Relaxed crystal structures

ThNi5Be4Si4 (I4/mcm), relaxed in r2SCAN:
{"group": "I4/mcm", "cell": {"a": 7.687, "c": 11.212}, "sites": [["Th", "4a", 0, 0, 0.25], ["Ni", "4d", 0, 0.5, 0], ["Be", "16k", 0.0674, 0.2107, 0], ["Ni", "16l", 0.1344, 0.6344, 0.3246], ["Si", "16l", 0.1662, 0.6662, 0.1219]]}

GdNi9Si4 (I4/mcm), relaxed in r2SCAN:
{"group": "I4/mcm", "cell": {"a": 7.733, "c": 11.285}, "sites": [["Gd", "4a", 0, 0, 0.25], ["Ni", "4d", 0, 0.5, 0], ["Ni", "16k", 0.069, 0.2031, 0], ["Ni", "16l", 0.1311, 0.6311, 0.3153], ["Si", "16l", 0.1705, 0.6705, 0.1178]]}

LaNi8BeSi4 (I4/mcm), relaxed in r2SCAN:
{"group": "I4/mcm", "cell": {"a": 7.724, "c": 11.344}, "sites": [["La", "4a", 0, 0, 0.25], ["Be", "4d", 0, 0.5, 0], ["Ni", "16k", 0.0564, 0.2152, 0], ["Ni", "16l", 0.1219, 0.6219, 0.3184], ["Si", "16l", 0.1768, 0.6768, 0.1168]]}

ThNi8BeSi4 (Cc), relaxed in r2SCAN:
{"group": "Ia", "cell": {"a": 11.255, "b": 7.751, "c": 7.768, "beta": 90.4}, "sites": [["Th", "4a", 0.25, -0.0087, 0], ["Si", "4a", 0.0111, 0.5057, 0.0063], ["Be", "4a", 0.1195, 0.6825, 0.1849], ["Si", "4a", 0.8881, 0.6854, 0.1866], ["Si", "4a", 0.125, 0.3168, 0.8188], ["Si", "4a", 0.884, 0.3188, 0.82], ["Ni", "4a", 0.1886, 0.3794, 0.1245], ["Ni", "4a", 0.8204, 0.3776, 0.1239], ["Ni", "4a", 0.1865, 0.6271, 0.8782], ["Ni", "4a", 0.8215, 0.6187, 0.883], ["Ni", "4a", 0.0046, 0.2144, 0.0579], ["Ni", "4a", 0.004, 0.556, 0.7165], ["Ni", "4a", 0.0041, 0.7901, 0.9456], ["Ni", "4a", 0.0048, 0.4423, 0.2895]]}

ThNi8BeSi4 (Ima2), relaxed in r2SCAN:
{"group": "Ima2", "cell": {"a": 11.37, "b": 7.798, "c": 7.601}, "sites": [["Th", "4a", 0, 0, 0], ["Ni", "4b", 0.25, 0.4913, 0.0029], ["Be", "4b", 0.25, 0.221, 0.0787], ["Ni", "4b", 0.25, 0.546, 0.6884], ["Ni", "4b", 0.25, 0.7852, 0.926], ["Ni", "4b", 0.25, 0.4238, 0.3188], ["Ni", "8c", 0.4336, 0.3693, 0.1332], ["Ni", "8c", 0.4333, 0.6269, 0.8697], ["Si", "8c", 0.3657, 0.6693, 0.1722], ["Si", "8c", 0.3701, 0.3294, 0.8326]]}
